Relaxed surfaces of C9Sc7Ta4WF6Li (Cm)

Miller indices refer to the conventional cell with roughly a = 5.5 Å, b = 9.6 Å, c = 12.6 Å, beta = 98.5°. A slab's termination, or an adsorbate's site, needn't be the most stable one. Unless it was free, the lattice is the bulk crystal's, which may come from another functional.

A (001) slab (18 C, 12 F, 2 Li, 14 Sc, 8 Ta and 2 W atoms), relaxed in r2SCAN with the first 18 atoms held:
56
Lattice="5.5449 0 0 -0.0088 9.6091 0 0 0 27.5055" pbc="T T F"
Ta 0.925 1.596 12.541
Sc 3.696 3.2 12.486
Ta 0.923 4.8 12.541
Ta 3.693 6.401 12.541
Sc 0.919 8.004 12.486
Ta 3.691 9.604 12.541
C 0 0 13.77
C 2.759 1.592 13.76
C 0.012 3.209 13.76
C 2.768 4.804 13.77
C 5.527 6.396 13.76
C 2.78 8.013 13.76
W 4.593 1.646 14.965
Ta 1.886 3.186 14.991
Ta 4.611 4.761 14.991
W 1.817 6.451 14.965
Ta 4.654 7.991 14.991
Ta 1.834 9.565 14.991
Li 4.652 1.578 7.701
F 3.798 0.18 8.592
F 0.744 1.597 8.594
F 3.802 2.994 8.553
F 0.922 4.788 8.745
F 3.675 6.405 8.743
F 0.92 8.026 8.717
Sc 5.533 6.414 9.946
Sc 2.783 1.613 10.01
Sc -0.003 3.231 10.001
Sc 2.763 4.815 9.959
Sc 2.745 7.985 9.96
Sc 0.014 9.569 10.006
C 1.877 0.029 11.155
C 4.638 1.563 11.186
C 1.812 3.202 11.156
C 4.632 4.841 11.159
C 1.868 6.366 11.173
C 4.571 8.003 11.159
C 0.937 1.603 16.281
C 3.694 3.201 16.307
C 0.924 4.792 16.282
C 3.689 6.398 16.282
C 0.919 8.007 16.298
C 3.68 9.604 16.28
Sc 5.533 0.022 17.447
Sc 5.525 6.374 17.449
Sc 2.769 8.006 17.446
Sc 2.782 1.619 17.498
Sc 0.008 3.201 17.508
Sc 2.779 4.782 17.498
F 4.627 1.568 18.707
F 1.85 3.194 18.734
F 4.625 4.83 18.732
F 1.758 6.567 18.858
F 4.794 7.997 18.886
F 1.75 9.409 18.892
Li 0.902 7.988 19.746

A (133) slab (45 C, 30 F, 5 Li, 35 Sc, 20 Ta and 5 W atoms), relaxed in r2SCAN with the first 28 atoms held:
140
Lattice="9.6091 0 0 3.1728 15.6377 0 0 0 24.1319" pbc="T T F"
F 11.185 11.072 11.92
W 3.155 3.167 12.035
Sc 9.597 6.27 12.047
F 4.932 7.925 12.035
F 7.902 7.89 12.025
C 4.776 14.097 12.005
Ta 3.207 0.102 12.113
Sc 6.408 0.057 12.08
Ta 9.612 0.101 12.114
C 1.593 1.624 12.1
C 4.802 1.641 12.094
C 8.015 1.64 12.078
Ta 6.42 3.148 12.104
Ta 9.65 3.175 12.067
C 1.598 4.773 12.1
C 4.809 4.762 12.09
C 8.006 4.756 12.098
Sc 3.206 6.272 12.05
Sc 6.402 6.265 12.059
Li 6.368 9.453 12.074
F 4.927 10.898 12.104
F 7.838 10.924 12.12
Sc 3.188 12.581 12.095
Sc 6.365 12.585 12.089
Sc 9.574 12.591 12.08
C 7.946 14.062 12.052
C 11.219 14.088 12.073
F 1.602 7.795 12.212
F 7.867 10.835 7.293
F 4.942 10.905 7.342
C 1.596 1.795 7.48
C 11.208 7.911 7.533
Sc 3.202 9.354 7.514
Sc 9.585 9.396 7.534
Sc 3.195 0.286 7.599
Sc 6.399 0.277 7.579
Sc 9.591 0.301 7.588
C 4.751 1.75 7.598
C 8.057 1.772 7.624
Sc 6.396 3.325 7.578
C 1.603 4.868 7.588
C 4.746 4.897 7.595
C 8.038 4.88 7.561
C 4.784 7.889 7.58
C 8.008 7.902 7.606
Sc 6.399 9.337 7.576
F 5.003 14.091 7.617
F 7.927 14.31 7.595
F 11.181 14.396 7.565
F 11.217 10.849 7.74
Li 6.037 12.402 7.728
Ta 3.176 3.348 7.806
Ta 9.628 3.364 7.79
Ta 6.4 6.334 7.775
Ta 9.635 6.359 7.777
W 3.16 6.348 7.852
Li 11.194 11.205 9.605
C 6.4 0.129 9.739
F 3.13 9.501 9.656
F 9.676 9.517 9.674
F 6.36 12.675 9.666
C 3.245 0.093 9.818
C 9.579 0.084 9.795
Sc 4.784 7.907 9.827
Sc 8.017 7.894 9.837
F 6.402 9.432 9.821
Sc 4.77 14.249 9.828
Sc 7.986 14.226 9.826
Sc 11.174 14.25 9.825
Sc 1.603 1.674 9.869
Ta 4.83 1.724 9.857
Ta 7.986 1.734 9.862
C 3.208 3.267 9.862
C 6.4 3.254 9.85
C 9.601 3.278 9.861
Ta 1.616 4.805 9.905
Ta 4.861 4.786 9.91
W 7.924 4.786 9.903
C 3.2 6.382 9.887
C 6.396 6.39 9.86
C 9.612 6.386 9.853
Sc 11.21 7.921 9.857
F 9.737 12.544 9.851
F 3.042 12.574 9.859
Sc 4.767 14.081 14.248
C 3.214 0.007 14.294
C 6.398 -0.001 14.343
C 9.608 0.016 14.322
Ta 1.613 1.542 14.291
W 7.975 1.524 14.259
Ta 4.826 1.56 14.271
C 6.407 3.122 14.34
C 9.61 3.103 14.338
Sc 1.603 4.608 14.317
Sc 4.797 4.625 14.301
Sc 8.015 4.619 14.3
F 3.084 6.26 14.289
F 9.75 6.288 14.288
F 6.374 9.437 14.324
Sc 4.751 10.961 14.334
C 3.134 12.45 14.322
C 6.414 12.462 14.329
C 9.589 12.485 14.278
Ta 8.019 14.087 14.273
Ta 11.17 14.093 14.275
C 3.207 3.109 14.355
Sc 8.036 10.967 14.363
Sc 11.143 10.965 14.359
F 6.4 6.182 14.492
F 3.096 9.338 14.503
F 9.654 9.336 14.529
Li 1.601 7.677 14.556
W 6.366 15.539 16.293
Li 6.286 6.559 16.422
F 11.186 7.985 16.43
Ta 3.187 12.546 16.416
Ta 6.368 12.564 16.399
Ta 3.195 15.576 16.373
Ta 9.583 15.557 16.411
Sc 6.411 2.943 16.526
Sc 9.614 2.955 16.537
F 7.952 4.552 16.537
F 4.973 4.662 16.542
C 4.795 1.448 16.576
C 1.616 1.461 16.6
C 8.014 1.46 16.593
Sc 3.185 2.939 16.555
F 1.606 4.499 16.555
Sc 3.199 9.454 16.636
Sc 6.363 9.491 16.555
C 4.769 10.948 16.573
C 7.939 10.907 16.588
C 11.238 10.904 16.632
Sc 9.579 12.526 16.62
C 4.793 14.057 16.598
C 7.931 14.079 16.592
C 11.214 14.075 16.597
Sc 9.562 9.451 16.653
F 4.941 7.899 16.805
F 7.768 7.904 16.791

A (20-3) slab (45 C, 30 F, 5 Li, 35 Sc, 20 Ta and 5 W atoms), relaxed in r2SCAN with the first 52 atoms held:
140
Lattice="9.6016 0 0 -4.8008 14.1594 0 0 0 27.0402" pbc="T T F"
Ta 3.227 2.788 11.257
Ta 6.374 2.788 11.257
C 1.606 4.347 11.465
C 7.995 4.347 11.465
C 4.801 4.358 11.453
Sc 0 5.821 11.734
Sc 3.194 5.83 11.744
Sc 6.408 5.83 11.744
F 4.801 7.345 11.873
F -1.473 7.464 12.032
F 1.473 7.464 12.032
Li 0 8.949 12.18
F -1.457 10.42 12.39
F 1.457 10.42 12.39
F 4.801 10.509 12.631
Sc -3.206 12.048 12.675
Sc 3.206 12.048 12.675
Sc 0 12.061 12.698
C -1.634 13.507 12.959
C 1.634 13.507 12.959
C 4.801 13.565 12.999
Ta 1.6 1.015 13.17
Sc 4.801 0.965 13.193
Ta 8.002 1.015 13.17
C 0 2.528 13.429
C 3.185 2.52 13.435
C 6.417 2.52 13.435
W 4.801 3.989 13.661
Ta 1.573 4.052 13.727
Ta 8.028 4.052 13.727
C 0 5.621 13.924
C 3.195 5.611 13.936
C 6.407 5.611 13.936
Sc -1.607 7.094 14.215
Sc 1.607 7.094 14.215
Sc 4.801 7.085 14.204
F 0 8.608 14.343
F 3.328 8.728 14.502
F 6.274 8.728 14.502
Li 4.801 10.213 14.65
F -3.344 11.684 14.86
F 3.344 11.684 14.86
F 0 11.772 15.101
Sc -1.594 13.312 15.145
Sc 1.594 13.312 15.145
Sc 4.801 13.325 15.168
C 1.634 0.611 15.43
C 7.968 0.611 15.43
C 4.801 0.669 15.469
Ta 3.201 2.279 15.64
Ta 6.401 2.279 15.64
Sc 0 2.228 15.663
F -1.608 8.449 7.036
F 1.609 8.448 7.038
F 4.801 8.22 7.639
Sc -3.19 9.728 7.629
Sc 3.19 9.728 7.629
Sc 0 9.664 7.673
C 4.801 11.205 7.929
C -1.648 11.151 7.985
C 1.648 11.15 7.984
Sc 0 12.713 8.192
Ta -3.202 12.725 8.4
Ta 3.202 12.726 8.4
C 0 0.077 8.451
C 3.199 0.104 8.477
C 6.402 0.104 8.477
Ta 1.591 1.55 8.937
Ta 8.01 1.55 8.937
C 0 3.106 8.948
W 4.801 1.443 8.954
C 3.195 3.058 8.976
C 6.406 3.058 8.976
Sc 4.801 4.494 9.249
Sc 1.59 4.555 9.256
Sc 8.012 4.555 9.256
Li 4.801 7.627 9.425
F 0 6.066 9.525
F 3.347 6.19 9.508
F 6.255 6.19 9.508
F 3.302 9.245 9.733
F 6.299 9.244 9.733
F 0 9.286 9.861
Sc -1.573 10.817 10.158
Sc 1.573 10.817 10.158
Sc 4.801 10.809 10.166
C -3.171 12.277 10.453
C 0 12.322 10.505
C 3.171 12.277 10.453
Ta -1.589 13.883 10.747
Ta 1.588 13.883 10.747
Sc 4.801 13.89 10.792
C 1.613 1.278 10.975
C 4.801 1.258 10.98
C 7.989 1.278 10.975
W 0 2.758 11.248
C 1.607 3.791 15.906
C 4.801 3.77 15.91
C 7.995 3.791 15.906
W 0 5.323 16.131
Ta 3.265 5.294 16.114
Ta 6.336 5.294 16.114
C -1.596 6.868 16.407
C 1.596 6.868 16.407
C 4.801 6.87 16.363
Sc 0 8.373 16.637
Sc 3.198 8.346 16.681
Sc 6.403 8.346 16.681
F 4.801 9.846 17.052
F -1.529 9.934 17.098
F 1.529 9.934 17.098
Li 0 11.579 17.406
F -1.446 12.981 17.405
F 1.446 12.981 17.405
Sc 1.594 0.509 17.644
Sc 4.801 0.509 17.646
Sc 8.008 0.509 17.644
F 4.801 13.064 17.805
C 3.145 1.936 17.886
C 6.456 1.936 17.886
C 0 1.981 17.989
Ta 1.582 3.553 17.97
Ta 8.019 3.554 17.97
Sc 4.801 3.476 18.162
C 3.178 5.017 18.392
C 6.423 5.017 18.392
W 4.801 6.469 18.383
C 0 4.986 18.47
Ta -1.58 6.494 18.46
Ta 1.58 6.494 18.46
C 3.188 7.945 18.926
C 6.414 7.945 18.926
C 0 8.022 18.913
Sc 4.801 9.282 19.225
Sc -1.62 9.44 19.17
Sc 1.621 9.44 19.17
F 0 10.939 19.236
Li 4.801 12.002 19.243
F -3.383 10.886 19.622
F 3.383 10.886 19.622
